Relaxed structures: MgAgGaSe3

The amount of I in MgAgGaSe3 was varied, by putting it in place of one Se atom (next to 1 Ag, 2 Ga and 1 Mg) in cells of 36, 24 and 12 atoms. In each cell the atoms and the lattice relaxed.

MgAgGaSe3 (Cm), relaxed in LDA (VASP):
{"group": "Cm", "cell": {"a": 13.529, "b": 4.036, "c": 5.901, "beta": 115.56}, "sites": [["Ag", "2a", 0.0011, 0, 0.0048], ["Ga", "2a", 0.1603, 0.5, 0.6773], ["Mg", "2a", 0.329, 0, 0.326], ["Se", "2a", 0.1652, 0, 0.4401], ["Se", "2a", 0.3227, 0.5, 0.0625], ["Se", "2a", 0.4995, 0, 0.7351]]}

MgAgGaSe3 (Cm), relaxed in r2SCAN+rVV10 (our DFT code):
{"group": "Cm", "cell": {"a": 13.698, "b": 4.052, "c": 6.01, "beta": 115.62}, "sites": [["Ag", "2a", 0.0016, 0, 0.0086], ["Ga", "2a", 0.1603, 0.5, 0.6778], ["Mg", "2a", 0.3288, 0, 0.3251], ["Se", "2a", 0.1681, 0, 0.446], ["Se", "2a", 0.3197, 0.5, 0.062], ["Se", "2a", 0.4993, 0, 0.7264]]}

I substituting for Se (next to 1 Ag, 2 Ga and 1 Mg) in MgAgGaSe3 (Cm), 5.56% I, relaxed in r2SCAN (our DFT code):
36
Lattice="4.3292 6.3606 5.3628 -4.3292 6.3606 -5.3628 -5.0884 0 10.7685" pbc="T T T"
Mg -3.717 4.231 -1.737
Se -4.22 6.318 -0.337
Ag 0.169 8.481 0.434
Se -0.72 2.12 1.448
Se -0.708 6.277 1.458
Se -0.708 10.684 1.458
Ga -3.083 2.12 1.752
Ga -3.067 6.344 1.799
Ga -3.067 10.618 1.799
Se -3.697 8.481 2.947
Se -3.718 4.221 2.966
Mg -6.232 4.236 3.614
Mg 0.612 6.371 3.625
Mg 0.361 2.12 3.729
Mg -6.19 8.481 3.664
Se 0.109 4.283 5.026
Se -6.768 6.337 4.997
Se 0.091 8.481 4.986
Ag -2.567 8.481 5.347
Ag -2.544 0.035 5.358
Ag -2.544 4.206 5.358
Se -3.201 2.12 6.848
Se -3.208 6.348 6.785
Se -3.208 10.613 6.785
Ga -5.528 6.073 7.034
Ga -5.552 2.12 7.108
Se 0.611 6.381 8.329
Se -6.254 4.151 8.358
I -6.252 8.481 8.411
Mg -1.903 6.365 8.977
Se -2.438 4.264 10.36
Se -2.414 8.481 10.363
Ag -5.081 0.039 10.764
Ag -5.081 4.201 10.764
Ga -1.198 4.528 12.397
Se -1.925 6.451 13.721

I substituting for Se (next to 1 Ag, 2 Ga and 1 Mg) in MgAgGaSe3 (Cm), 5.56% I, relaxed in PBEsol (our DFT code):
36
Lattice="4.3026 6.3466 5.3146 -4.3026 6.3466 -5.3146 -5.0337 0 10.6528" pbc="T T T"
Mg -3.688 4.212 -1.732
Se -4.222 6.294 -0.336
Ag 0.003 0.038 0.003
Ag 0.003 4.193 0.003
Ag 0.126 8.462 0.399
Se -0.688 2.116 1.389
Se -0.679 6.265 1.398
Se -0.679 10.659 1.398
Ga -3.05 2.116 1.732
Ga -3.034 6.327 1.777
Ga -3.034 10.597 1.777
Se -3.639 8.462 2.932
Se -3.656 4.21 2.961
Mg -6.176 4.225 3.574
Mg 0.615 6.366 3.582
Mg -6.135 8.462 3.617
Mg 0.348 2.116 3.695
Se -6.743 6.327 4.942
Se 0.053 8.462 4.945
Se 0.081 4.283 4.978
Ag -2.524 0.025 5.322
Ag -2.524 4.206 5.322
Ag -2.558 8.462 5.301
Se -3.142 2.116 6.731
Se -3.151 6.34 6.677
Se -3.151 10.584 6.677
Ga -5.493 2.116 7.028
Ga -5.474 6.069 6.964
Se -6.169 4.139 8.295
Se 0.647 6.368 8.276
I -6.174 8.462 8.338
Mg -1.873 6.352 8.888
Se -2.44 4.251 10.256
Se -2.425 8.462 10.263
Ga -1.171 4.508 12.279
Se -1.866 6.439 13.61

I substituting for Se (next to 1 Ag, 2 Ga and 1 Mg) in MgAgGaSe3 (Cm), 5.56% I, relaxed in r2SCAN+rVV10 (our DFT code):
36
Lattice="4.3086 6.3356 5.3367 -4.3086 6.3356 -5.3367 -5.051 0 10.7056" pbc="T T T"
Mg -3.701 4.211 -1.732
Se -4.197 6.29 -0.338
Ag 0.156 8.447 0.421
Se -0.707 2.112 1.436
Se -0.697 6.246 1.44
Se -0.697 10.648 1.44
Ga -3.063 2.112 1.741
Ga -3.046 6.316 1.789
Ga -3.046 10.579 1.789
Se -3.67 8.447 2.928
Se -3.693 4.203 2.951
Mg -6.197 4.221 3.592
Mg 0.608 6.348 3.605
Mg -6.15 8.447 3.644
Mg 0.361 2.112 3.714
Se 0.111 4.27 4.999
Se -6.728 6.315 4.968
Se 0.087 8.447 4.96
Ag -2.526 0.037 5.324
Ag -2.526 4.187 5.324
Ag -2.556 8.447 5.316
Se -3.178 6.322 6.741
Se -3.178 10.573 6.741
Se -3.169 2.112 6.807
Ga -5.492 6.052 7.001
Ga -5.514 2.112 7.064
Se -6.215 4.131 8.311
Se 0.616 6.357 8.288
I -6.203 8.447 8.368
Mg -1.888 6.339 8.929
Se -2.419 4.245 10.305
Se -2.396 8.447 10.302
Ag -5.044 0.045 10.69
Ag -5.044 4.179 10.69
Ga -1.183 4.507 12.338
Se -1.906 6.429 13.648

I substituting for Se (next to 1 Ag, 2 Ga and 1 Mg) in MgAgGaSe3 (Cm), 5.56% I, relaxed in HSE06 (our DFT code):
36
Lattice="4.3435 6.3631 5.3841 -4.3435 6.3631 -5.3841 -5.1213 0 10.8243" pbc="T T T"
Mg -3.73 4.233 -1.743
Se -4.234 6.322 -0.332
Ag 0.166 8.484 0.405
Se -0.732 2.121 1.462
Se -0.719 6.291 1.476
Se -0.719 10.677 1.476
Ga -3.097 2.121 1.765
Ga -3.082 6.348 1.806
Ga -3.082 10.62 1.806
Se -3.738 4.225 2.982
Se -3.724 8.484 2.962
Mg -6.259 4.236 3.635
Mg 0.613 6.372 3.641
Mg 0.356 2.121 3.743
Mg -6.223 8.484 3.678
Se -6.799 6.339 5.028
Se 0.098 8.484 5.014
Se 0.109 4.283 5.052
Ag -2.556 0.027 5.394
Ag -2.556 4.215 5.394
Ag -2.573 8.484 5.368
Se -3.236 6.357 6.831
Se -3.236 10.611 6.831
Se -3.231 2.121 6.886
Ga -5.584 2.121 7.148
Ga -5.557 6.071 7.064
Se -6.29 4.157 8.401
Se 0.605 6.38 8.366
I -6.301 8.484 8.438
Mg -1.916 6.369 9.019
Se -2.455 4.266 10.413
Se -2.429 8.484 10.42
Ag -5.112 0.03 10.833
Ag -5.112 4.212 10.833
Ga -1.214 4.535 12.448
Se -1.946 6.448 13.786

I substituting for Se (next to 1 Ag, 2 Ga and 1 Mg) in MgAgGaSe3 (Cm), 8.33% I, relaxed in r2SCAN (our DFT code):
24
Lattice="2.5313 -4.31 -5.3516 2.5313 4.31 -5.3516 11.2189 -4.31 5.3433" pbc="T T T"
Se 8.243 -2.155 -7.766
Mg 5.683 -2.155 -7.11
Se 12.082 -2.155 -5.786
Se 5.148 -0.021 -5.738
Ag 9.475 -2.155 -5.396
Se 8.75 -4.241 -3.924
Se 8.75 -0.069 -3.924
Se 1.858 2.155 -3.924
Ga 6.415 -4.517 -3.707
Ga 6.415 0.207 -3.707
Ga 13.192 -2.155 -3.615
Se 12.596 -4.303 -2.456
I 5.689 -2.155 -2.334
Mg 10.1 -4.309 -1.722
Mg 2.843 -2.155 -1.71
Mg 10.1 -0.001 -1.722
Se 9.596 -2.155 -0.399
Se 2.616 0.021 -0.387
Ag 13.653 -4.288 -0.014
Ag 13.653 -0.022 -0.014
Ag 7.116 -2.155 0.441
Se 13.027 -6.465 1.354
Ga 10.709 -2.155 1.777
Se 10.065 -4.317 2.895

I substituting for Se (next to 1 Ag, 2 Ga and 1 Mg) in MgAgGaSe3 (Cm), 8.33% I, relaxed in PBEsol (our DFT code):
24
Lattice="2.5055 -4.2927 -5.3032 2.5055 4.2927 -5.3032 11.1321 -4.2927 5.3079" pbc="T T T"
Se 8.185 -2.146 -7.67
Mg 5.626 -2.146 -7.061
Se 11.948 -2.146 -5.718
Se 5.068 -0.031 -5.678
Ag 9.378 -2.146 -5.35
Se 8.706 -4.211 -3.911
Se 8.706 -0.082 -3.911
Ga 6.369 -4.487 -3.666
Ga 6.369 0.195 -3.666
Ga 13.092 -2.146 -3.571
Se 12.521 -4.284 -2.394
I 5.655 -2.146 -2.279
Mg 10.022 -4.287 -1.689
Mg 2.802 -2.146 -1.691
Mg 10.022 -0.005 -1.689
Se 9.456 -2.146 -0.373
Se 2.562 0.031 -0.375
Ag 13.556 -4.272 0.01
Ag 13.556 -0.02 0.01
Ag 6.988 -2.146 0.431
Se 12.948 -6.439 1.311
Se 12.981 -2.146 1.369
Ga 10.618 -2.146 1.77
Se 10.016 -4.302 2.909

I substituting for Se (next to 1 Ag, 2 Ga and 1 Mg) in MgAgGaSe3 (Cm), 8.33% I, relaxed in r2SCAN+rVV10 (our DFT code):
24
Lattice="2.5089 -4.2965 -5.3139 2.5089 4.2965 -5.3139 11.158 -4.2965 5.3238" pbc="T T T"
Se 8.179 -2.148 -7.697
Mg 5.634 -2.148 -7.052
Se 12.006 -2.148 -5.738
Se 5.104 -0.024 -5.69
Ag 9.413 -2.148 -5.356
Se 8.696 -4.221 -3.891
Se 8.696 -0.075 -3.891
Se 1.848 2.148 -3.903
Ga 6.369 -4.499 -3.666
Ga 6.369 0.203 -3.666
Ga 13.113 -2.148 -3.576
Se 12.52 -4.289 -2.427
I 5.653 -2.148 -2.295
Mg 10.037 -4.293 -1.698
Mg 2.817 -2.148 -1.689
Mg 10.037 -0.003 -1.698
Se 9.533 -2.148 -0.386
Se 2.595 0.024 -0.376
Ag 13.571 -4.274 -0.001
Ag 13.571 -0.023 -0.001
Ag 7.057 -2.148 0.442
Se 12.963 -6.445 1.355
Ga 10.646 -2.148 1.779
Se 10.012 -4.304 2.887

I substituting for Se (next to 1 Ag, 2 Ga and 1 Mg) in MgAgGaSe3 (Cm), 8.33% I, relaxed in HSE06 (our DFT code):
24
Lattice="2.5489 -4.3127 -5.3809 2.5489 4.3127 -5.3809 11.2555 -4.3127 5.3529" pbc="T T T"
Se 8.285 -2.156 -7.82
Mg 5.718 -2.156 -7.16
Se 12.136 -2.156 -5.822
Se 5.187 -0.018 -5.776
Ag 9.516 -2.156 -5.423
Se 8.787 -4.252 -3.946
Se 8.787 -0.06 -3.946
Ga 6.45 -4.524 -3.74
Ga 6.45 0.211 -3.74
Ga 13.244 -2.156 -3.647
Se 12.644 -4.308 -2.485
I 5.708 -2.156 -2.382
Mg 10.144 -4.314 -1.741
Mg 2.859 -2.156 -1.728
Mg 10.144 0.002 -1.741
Se 9.64 -2.156 -0.411
Se 2.638 0.018 -0.395
Ag 13.714 -4.294 -0.027
Ag 13.714 -0.019 -0.027
Ag 7.145 -2.156 0.406
Se 13.064 -6.469 1.353
Se 13.119 -2.156 1.414
Ga 10.747 -2.156 1.771
Se 10.095 -4.318 2.896

I substituting for Se (next to 1 Ag, 2 Ga and 1 Mg) in MgAgGaSe3 (Cm), 8.33% I, relaxed in LDA (CP2K):
24
Lattice="2.4916 -4.2703 -5.2644 2.4916 4.2703 -5.2644 11.0861 -4.2703 5.2765" pbc="T T T"
Se 8.16 -2.135 -7.603
Mg 5.607 -2.135 -7.013
Se 11.878 -2.135 -5.663
Se 5.029 -0.032 -5.627
Ag 9.328 -2.135 -5.299
Se 8.669 -4.193 -3.898
Se 8.669 -0.078 -3.898
Ga 6.342 -4.464 -3.635
Ga 6.342 0.194 -3.635
Ga 13.029 -2.135 -3.534
Se 12.475 -4.261 -2.358
I 5.639 -2.135 -2.254
Mg 9.972 -4.265 -1.678
Mg 2.775 -2.135 -1.685
Mg 9.972 -0.005 -1.678
Se 9.413 -2.135 -0.357
Se 2.538 0.032 -0.363
Ag 13.502 -4.251 0.026
Ag 13.502 -0.02 0.026
Ag 6.96 -2.135 0.415
Se 12.884 -6.405 1.292
Se 12.925 -2.135 1.355
Ga 10.576 -2.135 1.772
Se 9.983 -4.279 2.907

I substituting for Se (next to 1 Ag, 2 Ga and 1 Mg) in MgAgGaSe3 (Cm), 16.7% I, relaxed in r2SCAN (our DFT code):
12
Lattice="6.8589 2.2803 0.083 4.4008 -2.278 5.2648 2.4561 -4.5551 -5.1809" pbc="T T T"
I 5.679 -2.262 -2.298
Mg 9.989 -4.56 -1.573
Mg 2.871 -2.266 -1.615
Se 9.526 -2.274 -0.355
Se 2.677 0.006 -0.418
Ag 6.882 2.251 0.108
Ag 7.01 -2.269 0.553
Se 6.199 -4.599 1.358
Se 6.218 0.04 1.418
Ga 3.84 -0.205 1.729
Ga 10.69 -2.063 1.778
Se 10.077 -0.004 2.955

I substituting for Se (next to 1 Ag, 2 Ga and 1 Mg) in MgAgGaSe3 (Cm), 16.7% I, relaxed in PBEsol (our DFT code):
12
Lattice="6.8027 2.2697 0.097 4.3741 -2.2618 5.2279 2.422 -4.5255 -5.1297" pbc="T T T"
I 5.641 -2.247 -2.232
Mg 2.824 -2.246 -1.591
Mg 9.901 -4.524 -1.541
Se 2.63 0.018 -0.394
Se 9.407 -2.26 -0.318
Ag 6.829 2.24 0.121
Ag 6.912 -2.257 0.528
Se 6.171 -4.575 1.324
Se 6.199 0.045 1.38
Ga 3.825 -0.194 1.731
Ga 10.607 -2.052 1.793
Se 10.024 0.004 2.986

I substituting for Se (next to 1 Ag, 2 Ga and 1 Mg) in MgAgGaSe3 (Cm), 16.7% I, relaxed in LDA (VASP):
12
Lattice="6.7241 2.2533 0.116 4.3388 -2.2448 5.1601 2.3783 -4.4923 -5.0433" pbc="T T T"
I 5.576 -2.231 -2.183
Mg 2.786 -2.226 -1.558
Mg 9.775 -4.495 -1.479
Se 2.593 0.016 -0.375
Se 9.306 -2.24 -0.291
Ag 6.745 2.224 0.162
Ag 6.827 -2.237 0.488
Se 6.113 -4.53 1.309
Se 6.135 0.035 1.372
Ga 3.782 -0.196 1.729
Ga 10.489 -2.035 1.807
Se 9.917 0.002 2.989

I substituting for Se (next to 1 Ag, 2 Ga and 1 Mg) in MgAgGaSe3 (Cm), 16.7% I, relaxed in r2SCAN+rVV10 (our DFT code):
12
Lattice="6.8104 2.2866 0.1144 4.3942 -2.2833 5.2082 2.4125 -4.5634 -5.0908" pbc="T T T"
I 5.636 -2.261 -2.238
Mg 2.836 -2.267 -1.574
Mg 9.899 -4.57 -1.49
Se 2.66 0.007 -0.403
Se 9.462 -2.275 -0.316
Ag 6.835 2.252 0.154
Ag 6.953 -2.271 0.571
Se 6.169 -4.606 1.347
Se 6.182 0.037 1.417
Ga 3.813 -0.204 1.74
Ga 10.619 -2.066 1.81
Se 10.018 -0.006 2.969

I substituting for Se (next to 1 Ag, 2 Ga and 1 Mg) in MgAgGaSe3 (Cm), 16.7% I, relaxed in HSE06 (our DFT code):
12
Lattice="6.8863 2.2776 0.0683 4.4072 -2.2768 5.2995 2.4782 -4.5513 -5.2298" pbc="T T T"
I 5.694 -2.259 -2.341
Mg 10.037 -4.56 -1.613
Mg 2.886 -2.263 -1.636
Se 9.572 -2.272 -0.374
Se 2.69 0.004 -0.421
Ag 6.91 2.25 0.103
Ag 7.048 -2.268 0.52
Se 6.217 -4.59 1.371
Se 6.237 0.033 1.426
Ga 3.854 -0.207 1.731
Ga 10.73 -2.06 1.767
Se 10.107 -0.006 2.96
